Relaxed point defects in Zn22Be3S24 (P1)

Each is one defect in a periodic cell, named by the atoms that it adds and removes. Nearby atoms may have rearranged, and its site needn't be the most stable one. Unless it was free, the lattice is the bulk crystal's, which may come from another functional.

One Zn vacancy (Be9S72Zn65), relaxed in r2SCAN:
146
Lattice="-11.2556 0.0003 0 -13.0015 -5.3915 -15.2535 -13.0692 -16.3267 0.0002" pbc="T T T"
S -26.154 -15.206 -15.251
S -26.135 -8.436 -15.085
S -22.401 -8.412 -15.074
S -18.635 -8.423 -15.082
Zn -32.536 -20.867 -14.775
Zn -28.896 -20.81 -14.789
Zn -26.093 -17.505 -14.638
Zn -22.462 -17.453 -14.638
Zn -29.914 -17.435 -14.615
Zn -28.021 -14.09 -14.513
Zn -24.283 -14.093 -14.513
Zn -20.526 -14.075 -14.507
Zn -26.154 -10.784 -14.492
Zn -22.391 -10.765 -14.489
Zn -18.641 -10.751 -14.491
Be -16.769 -7.805 -14.266
Be -20.508 -7.741 -14.27
Be -24.276 -7.965 -14.183
S -15.032 -4.525 -12.466
S -18.784 -4.515 -12.429
S -11.237 -4.548 -12.395
S -29.937 -17.459 -12.287
S -26.182 -17.479 -12.3
S -22.434 -17.476 -12.29
S -20.569 -7.428 -12.26
S -16.831 -7.432 -12.269
S -28.057 -14.127 -12.209
S -24.306 -14.128 -12.207
S -20.553 -14.124 -12.204
S -26.188 -10.799 -12.197
S -22.436 -10.793 -12.195
S -18.683 -10.799 -12.197
S -13.08 -7.434 -12.243
Zn -26.14 -19.727 -11.659
Zn -29.961 -19.687 -11.617
Zn -22.514 -19.71 -11.579
Be -18.744 -6.433 -11.592
Be -14.997 -6.436 -11.603
Zn -28.048 -16.364 -11.503
Zn -24.309 -16.37 -11.501
Zn -20.572 -16.361 -11.496
Zn -20.559 -9.657 -11.465
Zn -16.812 -9.667 -11.462
Be -22.463 -6.389 -11.546
Zn -26.184 -13.024 -11.449
Zn -22.434 -13.02 -11.448
Zn -18.677 -13.021 -11.445
Zn -24.317 -9.667 -11.449
S -18.718 -6.484 -9.45
S -14.966 -6.477 -9.458
S -11.208 -6.501 -9.411
S -29.939 -19.555 -9.272
S -26.185 -19.552 -9.276
S -22.419 -19.544 -9.229
S -28.071 -16.287 -9.173
S -24.32 -16.288 -9.166
S -20.564 -16.283 -9.164
S -20.579 -9.738 -9.175
S -16.827 -9.728 -9.173
S -13.077 -9.727 -9.168
S -26.204 -13.016 -9.148
S -22.449 -13.02 -9.145
S -18.693 -13.018 -9.144
Zn -16.845 -5.412 -8.554
Zn -13.087 -5.403 -8.557
Zn -18.709 -8.603 -8.462
Zn -14.955 -8.593 -8.463
Zn -9.339 -5.408 -8.543
Zn -28.055 -18.478 -8.437
Zn -24.311 -18.477 -8.414
Zn -20.544 -18.464 -8.402
Zn -26.199 -15.201 -8.361
Zn -22.446 -15.205 -8.351
Zn -18.689 -15.2 -8.351
Zn -24.328 -11.915 -8.405
Zn -20.572 -11.923 -8.387
Zn -16.823 -11.915 -8.384
Zn -22.452 -8.612 -8.446
S -16.849 -5.397 -6.202
S -13.094 -5.395 -6.201
S -9.335 -5.394 -6.191
S -28.058 -18.439 -6.094
S -24.275 -18.417 -6.059
S -20.504 -18.422 -6.057
S -20.588 -11.937 -6.09
S -16.838 -11.931 -6.086
S -13.086 -11.895 -6.109
S -18.72 -8.665 -6.143
S -14.968 -8.654 -6.144
S -11.211 -8.658 -6.134
S -26.21 -15.165 -6.036
S -22.454 -15.164 -6.023
S -18.7 -15.167 -6.03
Zn -16.849 -7.56 -5.381
Zn -13.091 -7.56 -5.376
Zn -9.336 -7.559 -5.375
Zn -14.973 -4.299 -5.367
Zn -11.219 -4.294 -5.378
Zn -7.465 -4.291 -5.356
Zn -26.193 -17.348 -5.275
Zn -24.34 -14.035 -5.264
Zn -18.719 -10.85 -5.311
Zn -22.455 -10.84 -5.316
Zn -14.973 -10.837 -5.313
Zn -22.367 -17.335 -5.231
Zn -18.633 -17.311 -5.177
Zn -20.572 -14.085 -5.18
Zn -16.837 -14.084 -5.188
S -16.866 -7.619 -3.069
S -13.112 -7.63 -3.065
S -9.352 -7.619 -3.065
S -18.741 -11.005 -2.997
S -14.992 -11.005 -2.998
S -11.228 -10.993 -3.013
S -14.981 -4.268 -3.01
S -11.222 -4.275 -3.016
S -7.474 -4.251 -2.999
S -26.196 -17.259 -2.918
S -20.592 -13.971 -2.88
S -16.873 -13.971 -2.881
S -13.109 -13.895 -2.934
S -22.293 -17.227 -2.847
S -18.588 -17.219 -2.849
Zn -24.254 -16.125 -2.684
Zn -13.108 -9.853 -2.292
Zn -16.871 -9.839 -2.304
Zn -9.359 -9.839 -2.296
Zn -14.988 -6.496 -2.326
Zn -11.236 -6.507 -2.322
Zn -7.483 -6.483 -2.322
Zn -13.093 -3.141 -2.251
Be -22.435 -12.987 -2.209
Be -18.759 -13.019 -2.233
Be -15.064 -13.012 -2.239
Zn -9.369 -3.125 -2.232
Zn -5.595 -3.091 -2.239
Zn -20.405 -16.098 -1.713
Zn -16.774 -16.113 -1.733
S -15.039 -13.167 -0.153
S -11.262 -13.193 -0.184
S -18.791 -13.149 -0.139
S -16.904 -9.789 -0.004
S -9.394 -9.785 0.001
S -15.027 -6.463 -0.011
S -11.267 -6.46 -0.008
S -7.513 -6.45 -0.007
